Relaxed point defects in ZnMoO4 (P-1)

Each is one defect in a periodic cell, named by the atoms that it adds and removes. Nearby atoms may have rearranged, and its site needn't be the most stable one. Unless it was free, the lattice is the bulk crystal's, which may come from another functional.

Mo in place of one O atom (Mo13O47Zn12, charge -3, atomic moments summing to 0.9 μB), loosely relaxed in r2SCAN:
72
Lattice="-5.1471 -8.2396 -0.0003 -4.1528 1.6767 -9.1001 8.7619 -8.0463 -0.0199" pbc="T T T"
O -0.063 -7.194 -8.658
O 0.024 -10.092 -8.38
O -7.103 -7.43 -8.427
Zn -4.874 -4.371 -8.405
O -6.875 -4.196 -8.351
O -1.857 -2.144 -8.413
Zn -2.994 -12.15 -8.292
O 0.005 -4.285 -8.329
O -0.954 -12.706 -7.908
O -2.921 -4.7 -7.871
Mo 0.442 -11.601 -7.616
Mo -1.471 -3.638 -7.615
O 1.984 -5.74 -7.161
Mo 0.411 -6.583 -7.116
O -5.002 -5.992 -6.951
Mo -6.577 -6.864 -6.88
O -5.007 -2.705 -6.765
O -3.067 -11.093 -6.663
O 4.106 -7.871 -6.645
Zn 3.882 -5.95 -6.577
Zn -3.067 -6.272 -6.431
O 0.875 -13.863 -6.25
O -1.031 -5.762 -6.331
O 0.794 -7.999 -6.175
O -2.708 -8.095 -6.126
O 0.706 -11.206 -5.89
O -1.233 -3.205 -5.902
O -6.374 -8.226 -5.838
Mo 3.984 -9.392 -5.713
Mo -3.011 -9.778 -5.423
Zn -0.056 -9.316 -5.069
O 3.831 -4.998 -4.858
O -3.279 -1.58 -4.8
O -3.187 -5.174 -4.693
Zn -1.314 -1.664 -4.631
Zn 0.742 -12.808 -4.476
O 2.705 -9.24 -4.491
O 0.951 -4.878 -4.451
Zn -1.05 -4.917 -4.44
O -4.555 -9.662 -4.329
O 2.765 -12.816 -4.141
Mo -1.685 -10.442 -3.577
Mo 2.484 -4.905 -3.584
O -1.096 -6.669 -3.487
O 5.839 -6.327 -3.425
Mo -4.452 -5.182 -3.405
O 0.2 -11.508 -3.055
O -1.245 -3.43 -3.11
O -1.384 -0.659 -2.778
O -4.535 -6.789 -2.665
O 2.753 -6.429 -2.654
Zn -4.453 -8.744 -2.598
Zn 2.653 -8.431 -2.64
Mo -0.906 -8.052 -2.418
O 0.773 -8.782 -2.274
Mo 6.03 -7.629 -2.281
O 2.42 -3.57 -2.28
O 4.714 -12.063 -2.201
O -2.533 -9.127 -2.206
O 4.573 -8.639 -2.196
O 2.557 -10.235 -1.488
Mo 0.852 -10.955 -1.431
Mo -0.961 -3.052 -1.38
O 0.406 -1.924 -1.141
Zn 4.365 -10.504 -0.826
O -0.995 -7.407 -0.756
O 6.419 -6.977 -0.729
O 1.291 -12.454 -0.605
Zn -2.64 -10.571 -0.638
O 6.368 -10.443 -0.623
O -0.486 -4.526 -0.593
O -0.573 -10.435 -0.483

Mo in place of one Zn atom (Mo13O48Zn11, charge +4), loosely relaxed in r2SCAN:
72
Lattice="-5.1471 -8.2396 -0.0003 -4.1528 1.6767 -9.1001 8.7619 -8.0463 -0.0199" pbc="T T T"
O -0.011 -7.342 -8.613
O -7.031 -7.36 -8.542
O -0.033 -4.183 -8.451
O -1.818 -1.958 -8.466
O 0.27 -10.259 -8.343
Zn -4.864 -4.151 -8.282
Zn 1.988 -4.041 -8.228
O -6.926 -4.581 -8.083
O -2.904 -4.52 -7.85
O -1.024 -12.724 -7.714
Mo -1.441 -3.464 -7.697
Mo 0.45 -11.751 -7.481
Mo -6.54 -6.82 -6.993
Mo 0.37 -6.783 -7.015
O -4.984 -5.975 -6.993
O 1.852 -5.758 -7.028
O -3.151 -10.907 -6.8
O -5.082 -2.738 -6.793
O -2.966 -8.054 -6.605
Zn -3.037 -6.123 -6.62
O 3.965 -7.919 -6.502
Zn 3.734 -6.042 -6.533
O -1.037 -5.899 -6.292
O -6.275 -8.237 -6.065
O 0.803 -14.034 -5.996
O 0.729 -8.161 -6.035
O -1.102 -3.174 -5.952
O 0.669 -11.451 -5.682
Mo -2.974 -9.567 -5.703
Mo 3.938 -9.488 -5.67
O -1.454 -9.704 -4.845
O -3.293 -1.659 -4.838
Zn -1.262 -1.567 -4.818
Zn 0.543 -9.652 -4.749
O -3.213 -5.068 -4.718
O 3.919 -5.103 -4.608
Zn -1.028 -4.827 -4.561
O -4.329 -9.558 -4.487
O 2.615 -9.502 -4.42
Mo 0.748 -13.173 -4.279
O 2.626 -12.914 -4.287
O 0.994 -4.707 -4.331
Mo -4.459 -5.103 -3.473
O -1.166 -6.549 -3.411
Mo 2.431 -4.995 -3.417
O 5.956 -6.281 -3.217
O -1.238 -3.386 -3.175
O 0.445 -11.766 -3.093
O -1.3 -0.485 -3.035
O 0.466 -8.937 -2.827
Zn -4.324 -8.651 -2.731
Zn 2.473 -8.499 -2.658
O -4.45 -6.67 -2.733
O 2.237 -6.535 -2.625
O 4.411 -8.271 -2.367
O 4.545 -11.935 -2.272
Mo -0.935 -7.846 -2.283
O 2.656 -3.735 -2.245
O -2.437 -8.827 -2.148
Mo 6.089 -8.106 -1.961
Mo -1.034 -2.892 -1.513
Mo 0.87 -11.059 -1.378
O 2.398 -10.095 -1.36
O 0.462 -1.947 -1.377
O 6.225 -9.876 -1.091
Zn -2.633 -10.508 -0.821
Zn 4.244 -10.629 -0.703
O -0.58 -7.147 -0.75
O 6.501 -7.057 -0.675
O -0.499 -10.353 -0.604
O 1.293 -12.47 -0.51
O -0.93 -4.28 -0.519

Mo in place of one Zn atom (Mo13O48Zn11, charge +3, atomic moments summing to 0.9 μB), loosely relaxed in r2SCAN:
72
Lattice="-5.1471 -8.2396 -0.0003 -4.1528 1.6767 -9.1001 8.7619 -8.0463 -0.0199" pbc="T T T"
O 0 -7.358 -8.597
O -7.036 -7.365 -8.549
O -0.025 -4.184 -8.45
O -1.809 -1.963 -8.466
O 0.245 -10.248 -8.312
Zn -4.877 -4.154 -8.285
Zn 2.001 -4.042 -8.221
O -6.943 -4.556 -8.135
O -2.901 -4.513 -7.85
O -1.043 -12.712 -7.731
Mo -1.435 -3.467 -7.695
Mo 0.439 -11.758 -7.483
Mo -6.552 -6.822 -6.997
Mo 0.375 -6.789 -7
O -5.005 -5.943 -7.006
O 1.862 -5.771 -7.027
O -3.163 -10.895 -6.794
O -5.093 -2.757 -6.796
O -2.977 -8.033 -6.593
Zn -3.071 -6.095 -6.574
O 3.918 -7.948 -6.538
Zn 3.759 -6.047 -6.508
O -1.038 -5.899 -6.3
O 0.764 -14.054 -6.083
O -6.26 -8.232 -6.06
O 0.721 -8.162 -6.009
O -1.097 -3.169 -5.951
O 0.675 -11.474 -5.676
Mo -2.975 -9.552 -5.7
Mo 3.928 -9.498 -5.683
O -1.449 -9.7 -4.855
O -3.292 -1.639 -4.864
Zn -1.259 -1.558 -4.825
Zn 0.549 -9.686 -4.732
O -3.203 -5.074 -4.73
O 3.861 -5.117 -4.629
Zn -1.057 -4.83 -4.554
O -4.318 -9.558 -4.479
O 2.618 -9.503 -4.42
Mo 0.728 -13.195 -4.287
O 0.967 -4.742 -4.332
O 2.695 -12.907 -4.239
O -1.184 -6.536 -3.4
Mo -4.444 -5.099 -3.449
Mo 2.413 -5.006 -3.421
O 5.949 -6.321 -3.237
O -1.233 -3.376 -3.174
O 0.478 -11.699 -3.06
O -1.282 -0.502 -3.046
O 0.468 -8.892 -2.85
Zn -4.328 -8.634 -2.724
O -4.449 -6.67 -2.698
Zn 2.475 -8.509 -2.642
O 2.251 -6.547 -2.611
O 4.417 -8.289 -2.352
Mo -0.936 -7.839 -2.283
O 2.632 -3.736 -2.256
O 4.591 -11.924 -2.242
O -2.436 -8.823 -2.158
Mo 6.105 -8.082 -2.001
Mo -1.036 -2.874 -1.509
Mo 0.889 -11.084 -1.376
O 2.406 -10.083 -1.355
O 0.472 -1.943 -1.372
O 6.239 -9.865 -1.078
Zn -2.595 -10.509 -0.83
Zn 4.251 -10.637 -0.711
O -0.572 -7.14 -0.748
O 6.492 -7.063 -0.68
O -0.514 -10.369 -0.64
O 1.32 -12.495 -0.496
O -0.915 -4.272 -0.52

One Zn vacancy (Mo30O120Zn29, charge -2), loosely relaxed in r2SCAN:
179
Lattice="0.9943 9.9164 -9.0999 11.1073 -1.58 9.0903 11.5635 -6.2728 -9.1299" pbc="T T T"
O 11.865 1.849 -15.726
Mo 11.903 0.426 -14.809
O 13.462 0.335 -13.986
O 8.853 5.135 -13.323
Mo 10.389 4.967 -12.483
O 13.649 3.605 -12.375
O 6.674 6.696 -12.296
O 15.419 1.353 -12.015
Zn 10.555 1.439 -11.79
Zn 17.477 1.544 -11.757
O 10.475 3.358 -11.728
O 17.418 3.477 -11.749
O 12.43 -1.919 -11.393
Mo 13.972 2.246 -11.358
O 12.504 1.213 -11.276
Mo 15.792 -1.02 -10.595
Mo 7.019 7.029 -10.57
O 10.296 -0.071 -10.422
O 17.254 0.03 -10.433
Zn 12.316 -0.438 -9.936
Zn 3.55 7.616 -9.905
O 14.388 -0.311 -9.829
O 14.361 2.83 -9.78
O 7.395 5.538 -9.77
O 5.61 7.736 -9.81
O 7.422 2.727 -9.744
O 13.905 -4.014 -8.496
O 19.076 -1.729 -8.486
O 12.1 1.025 -8.475
O 19.059 1.1 -8.513
O 3.349 6.198 -8.459
O 3.315 9.038 -8.514
O 12.193 -1.746 -8.444
O 5.142 4.004 -8.425
O 12.092 4.143 -8.408
O 10.31 6.349 -8.384
Zn 15.912 -3.897 -8.315
Zn 7.191 4.156 -8.304
Zn 14.162 4.249 -8.323
O 11.06 -4.229 -8.012
O 16.169 3.897 -7.857
O 9.213 3.801 -7.807
Mo 12.495 -3.299 -7.708
Mo 3.729 4.71 -7.663
Mo 10.685 4.839 -7.634
Mo 14.296 -6.592 -6.953
O 13.984 2.602 -6.957
O 20.823 2.733 -6.974
O 15.854 -2.405 -6.88
Mo 5.544 1.464 -6.898
Mo 12.506 1.578 -6.898
Mo 19.447 1.675 -6.919
O 7.015 2.496 -6.946
O 7.063 5.626 -6.867
O 14.026 5.722 -6.859
O 8.899 -2.486 -6.847
O 9.015 0.356 -6.511
O 15.983 0.447 -6.515
Zn 8.975 2.284 -6.505
Zn 15.953 2.392 -6.525
O 12.964 -5.668 -6.279
O 17.983 2.583 -6.258
O 4.102 2.335 -6.214
O 11.061 2.457 -6.218
O 19.754 -2.892 -5.959
O 12.78 -2.993 -5.935
O 5.882 0.088 -5.898
O 12.845 0.202 -5.898
O 19.789 0.31 -5.887
O 4.074 5.053 -5.939
O 11.03 5.16 -5.904
O 4.083 8.22 -5.91
Mo 9.093 -1.208 -5.687
Mo 16.057 -1.124 -5.711
Mo 7.275 6.908 -5.696
O 10.641 -1.315 -4.892
O 17.606 -1.273 -4.928
O 8.825 6.741 -4.911
O 17.627 -4.802 -4.749
Zn 5.712 -1.549 -4.671
Zn 12.668 -1.472 -4.705
Zn 19.652 -1.32 -4.714
O 1.938 3.13 -4.717
O 8.897 3.235 -4.707
O 15.846 3.343 -4.714
Zn 3.865 6.629 -4.693
Zn 10.845 6.696 -4.655
Zn 12.698 -4.668 -4.572
O 10.684 -4.728 -4.536
Zn 19.74 -4.548 -4.478
Zn 4.044 3.401 -4.459
Zn 17.993 3.579 -4.489
O 7.809 -1.272 -4.404
O 14.777 -1.195 -4.426
O 21.694 -1.126 -4.424
Zn 11.016 3.481 -4.442
O 6.001 6.846 -4.416
O 14.799 -4.702 -4.209
O 6.071 3.319 -4.21
O 13.031 3.417 -4.207
Mo 16.353 -4.865 -3.456
Mo 7.62 3.177 -3.421
Mo 14.585 3.265 -3.426
O 19.573 -6.2 -3.292
O 12.673 -3.128 -3.192
O 19.593 -3.039 -3.202
O 3.871 1.766 -3.243
O 10.83 1.852 -3.228
O 17.769 1.957 -3.234
O 3.893 4.914 -3.193
O 10.832 5.01 -3.191
O 5.651 -0.493 -2.918
O 12.61 -0.402 -2.925
O 19.541 -0.308 -2.915
O 10.802 7.743 -2.907
Zn 7.732 -0.331 -2.618
Zn 14.707 -0.253 -2.642
O 7.681 1.61 -2.608
O 14.643 1.692 -2.622
O 16.58 -3.584 -2.283
O 7.82 4.464 -2.258
O 14.789 4.548 -2.256
O 2.742 -0.643 -2.188
O 9.689 -0.537 -2.168
O 16.654 -0.454 -2.18
Mo 4.211 0.389 -2.242
Mo 11.174 0.47 -2.233
Mo 18.126 0.581 -2.236
O 7.873 7.587 -2.199
Mo 9.343 8.62 -2.249
O 9.527 -3.706 -2.137
Mo 12.988 -2.787 -1.477
Mo 19.939 -2.702 -1.472
Mo 11.171 5.345 -1.461
O 7.468 -1.817 -1.291
O 14.457 -1.739 -1.312
O 12.643 6.381 -1.325
Zn 16.483 -2.124 -0.851
Zn 9.508 -2.22 -0.824
Zn 7.699 5.958 -0.799
O 20.287 -6.99 -0.711
O 13.355 -4.278 -0.674
O 20.296 -4.187 -0.667
O 11.575 -2.061 -0.726
O 18.532 -1.979 -0.707
O 4.627 0.956 -0.673
O 11.576 1.049 -0.658
O 4.611 3.765 -0.666
O 11.538 3.85 -0.67
O 9.759 6.063 -0.722
O 18.053 -5.628 0.634
O 16.242 -3.472 0.637
O 9.268 -0.796 0.624
O 16.251 -0.682 0.616
O 9.267 2.311 0.676
Zn 11.339 2.465 0.811
Zn 20.185 -5.64 0.866
O 6.401 2.017 1.267
O 13.389 2.064 1.256
Mo 16.644 -4.968 1.416
Mo 7.87 3.048 1.438
O 4.226 0.713 2.116
O 11.162 0.762 2.136
Mo 9.67 -0.228 2.202
O 11.241 3.75 2.308
O 6.243 -1.439 2.597
O 13.182 -1.345 2.586
Zn 6.136 0.507 2.596
Zn 13.118 0.593 2.599
O 8.238 0.663 2.883
O 16.983 -4.627 3.146
O 10.01 -1.605 3.203
Mo 13.24 -2.909 3.404
O 14.794 -3.054 4.181
O 11.967 -2.966 4.69
O 10.209 1.628 4.885
Mo 11.765 1.494 5.661
Zn 11.886 -2.006 6.494
O 11.839 -0.073 6.47

F in place of one O atom (FMo12O47Zn12, charge -1), loosely relaxed in r2SCAN:
72
Lattice="-5.1471 -8.2396 -0.0003 -4.1528 1.6767 -9.1001 8.7619 -8.0463 -0.0199" pbc="T T T"
O 0.076 -10.158 -8.501
O -6.989 -7.442 -8.474
O -1.788 -2.009 -8.467
O 0.004 -7.357 -8.445
O -0.019 -4.24 -8.418
O -6.976 -4.371 -8.348
Zn -4.924 -4.172 -8.275
Zn 2.057 -4.108 -8.302
O -1.083 -12.675 -7.759
O -2.909 -4.533 -7.79
Mo -1.425 -3.505 -7.674
Mo 0.392 -11.634 -7.645
O 1.882 -5.763 -6.97
O -3.189 -10.843 -6.883
Mo -6.58 -6.871 -6.897
Mo 0.403 -6.779 -6.874
O -5.094 -5.865 -6.914
O -5.025 -2.726 -6.825
O 3.929 -7.905 -6.565
O -3.044 -7.995 -6.511
Zn -3.137 -6.058 -6.495
Zn 3.815 -5.958 -6.419
O 0.768 -14.045 -6.17
O -1.052 -5.901 -6.209
O -1.065 -3.156 -5.957
O 0.745 -11.264 -5.941
O -6.214 -8.262 -5.923
O 0.747 -8.155 -5.879
Mo -2.968 -9.568 -5.708
Mo 3.971 -9.457 -5.715
O -1.414 -9.708 -4.934
O -3.243 -1.574 -4.896
O -3.207 -5.117 -4.706
Zn -1.221 -1.631 -4.696
Zn 0.615 -9.781 -4.584
O 3.744 -5.118 -4.609
Zn 0.674 -13.042 -4.371
O -4.244 -9.64 -4.424
O 2.711 -9.45 -4.43
Zn -1.057 -4.912 -4.435
O 0.964 -5.04 -4.323
O 2.735 -13.075 -4.173
Mo -4.462 -5.186 -3.402
Mo 2.406 -5.183 -3.342
O 0.597 -11.412 -3.234
O -1.312 -6.454 -3.153
O 5.782 -6.445 -3.171
O -1.22 -3.367 -3.213
Zn 2.722 -7.859 -3.042
O 0.603 -8.605 -2.876
O -1.25 -0.659 -2.916
Zn -4.297 -8.693 -2.633
O -4.392 -6.757 -2.588
O 4.537 -11.936 -2.274
O -2.327 -8.922 -2.207
O 4.447 -8.648 -2.177
Mo -0.882 -7.828 -2.178
Mo 6.065 -7.842 -2.187
O 2.911 -3.922 -2.213
F 1.324 -5.944 -1.859
Mo 0.896 -11.147 -1.461
Mo -0.969 -2.916 -1.501
O 0.581 -1.995 -1.339
O 2.343 -10.19 -1.225
Zn -2.509 -10.594 -0.882
Zn 4.305 -10.393 -0.89
O 6.368 -10.106 -0.902
O 1.189 -12.686 -0.701
O -0.484 -10.361 -0.695
O -0.63 -7.318 -0.552
O 6.487 -7.24 -0.626
O -0.776 -4.358 -0.578

F in place of one O atom (FMo12O47Zn12, atomic moments summing to 0.9 μB), loosely relaxed in r2SCAN:
72
Lattice="-5.1471 -8.2396 -0.0003 -4.1528 1.6767 -9.1001 8.7619 -8.0463 -0.0199" pbc="T T T"
O -6.974 -7.402 -8.467
O -0.008 -7.334 -8.471
O -1.788 -1.993 -8.479
O 0.001 -10.156 -8.446
O -6.97 -4.306 -8.401
O -0.023 -4.208 -8.419
Zn -4.913 -4.159 -8.311
Zn 2.044 -4.092 -8.275
O -1.086 -12.691 -7.806
O -2.889 -4.526 -7.831
Mo 0.38 -11.65 -7.653
Mo -1.428 -3.481 -7.667
O -5.086 -5.813 -6.953
O -3.217 -10.838 -6.851
Mo -6.56 -6.842 -6.887
Mo 0.373 -6.755 -6.891
O 1.846 -5.73 -6.938
O -5.004 -2.675 -6.913
O 3.873 -7.879 -6.556
O -3.081 -7.983 -6.518
Zn -3.145 -6.042 -6.507
Zn 3.801 -5.939 -6.442
O 0.774 -14.016 -6.225
O -1.075 -5.876 -6.227
O 0.719 -11.3 -5.931
O -6.21 -8.222 -5.893
O 0.716 -8.129 -5.889
O -1.1 -3.136 -5.939
Mo 3.947 -9.447 -5.755
Mo -3.015 -9.543 -5.695
O -1.466 -9.679 -4.9
O -3.273 -1.539 -4.934
Zn 0.543 -9.766 -4.681
O -3.234 -5.086 -4.714
O 3.796 -5.05 -4.686
Zn -1.258 -1.605 -4.67
O 2.662 -9.56 -4.477
Zn -1.16 -4.815 -4.468
Zn 0.661 -12.991 -4.43
O -4.289 -9.609 -4.407
O 0.854 -4.881 -4.255
O 2.701 -13.045 -4.204
Mo -4.503 -5.153 -3.417
Mo 2.392 -4.863 -3.45
O 0.544 -11.427 -3.178
O -1.264 -6.448 -3.229
O 5.727 -6.372 -3.174
O -1.286 -3.286 -3.196
O 0.574 -8.667 -2.922
O -1.297 -0.594 -2.886
F 2.753 -6.717 -2.819
Zn 2.639 -8.717 -2.684
Zn -4.349 -8.654 -2.62
O -4.43 -6.72 -2.606
O 4.485 -11.917 -2.271
O 2.726 -3.607 -2.293
O -2.379 -8.84 -2.176
O 4.549 -8.791 -2.169
Mo -0.9 -7.825 -2.241
Mo 6.035 -7.765 -2.202
Mo -0.922 -2.958 -1.472
Mo 0.878 -11.133 -1.445
O 2.367 -10.122 -1.286
O 0.543 -1.914 -1.305
Zn -2.567 -10.473 -0.799
Zn 4.388 -10.459 -0.808
O 1.209 -12.64 -0.659
O -0.498 -10.359 -0.686
O 6.435 -10.31 -0.707
O -0.507 -7.253 -0.664
O -0.537 -4.461 -0.702
O 6.433 -7.217 -0.617

F in place of one O atom (FMo12O47Zn12, charge +1), loosely relaxed in r2SCAN:
72
Lattice="-5.1471 -8.2396 -0.0003 -4.1528 1.6767 -9.1001 8.7619 -8.0463 -0.0199" pbc="T T T"
O 0.262 -10.31 -8.552
O -6.878 -7.402 -8.495
O -0.046 -7.442 -8.457
O -0.046 -4.09 -8.49
O -1.864 -1.906 -8.442
Zn -4.844 -4.123 -8.293
Zn 1.996 -4.069 -8.309
O -6.901 -4.653 -8.039
O -1.05 -12.738 -7.756
O -2.866 -4.496 -7.818
Mo -1.435 -3.406 -7.684
Mo 0.428 -11.74 -7.592
O -4.891 -5.989 -7.053
Mo -6.46 -6.774 -6.972
O 1.771 -5.727 -7.002
Mo 0.366 -6.842 -6.898
O -5.083 -2.688 -6.852
O -3.163 -10.899 -6.825
O -2.964 -8.048 -6.56
O 3.828 -7.863 -6.507
Zn -3.002 -6.093 -6.524
Zn 3.628 -5.953 -6.446
O -1.029 -5.919 -6.201
F 0.678 -14.161 -6.119
O -6.228 -8.145 -5.967
O 0.645 -11.358 -5.866
O 0.762 -8.194 -5.884
O -1.064 -3.129 -5.949
Mo -2.98 -9.582 -5.69
Mo 3.918 -9.44 -5.709
O -3.266 -1.528 -4.961
O -1.46 -9.727 -4.846
O -3.22 -5.076 -4.756
O 3.77 -5.017 -4.703
Zn -1.255 -1.592 -4.692
Zn 0.556 -9.776 -4.611
O 2.678 -13.171 -4.45
O -4.311 -9.565 -4.453
Zn -1.082 -4.807 -4.469
O 2.68 -9.526 -4.392
Zn 0.671 -12.954 -4.302
O 0.937 -4.893 -4.204
Mo -4.552 -5.155 -3.542
Mo 2.477 -5.052 -3.41
O -1.288 -6.45 -3.274
O 5.665 -6.348 -3.173
O -1.268 -3.288 -3.209
O 0.578 -11.399 -3.136
O 0.51 -8.685 -2.873
O -1.31 -0.552 -2.929
Zn -4.364 -8.631 -2.658
O -4.444 -6.686 -2.678
Zn 2.588 -8.543 -2.603
O 2.52 -6.604 -2.582
O 4.316 -11.887 -2.413
O 2.704 -3.759 -2.262
O -2.413 -8.845 -2.17
O 4.539 -8.754 -2.173
Mo -0.947 -7.8 -2.243
Mo 6.024 -7.747 -2.208
Mo -0.942 -2.93 -1.486
Mo 0.903 -11.087 -1.394
O 0.533 -1.898 -1.32
O 2.353 -10.029 -1.247
Zn -2.585 -10.524 -0.877
Zn 4.368 -10.487 -0.885
O 6.398 -10.241 -0.792
O -0.581 -7.191 -0.671
O -0.628 -4.419 -0.657
O 1.309 -12.585 -0.625
O -0.522 -10.403 -0.648
O 6.445 -7.186 -0.631
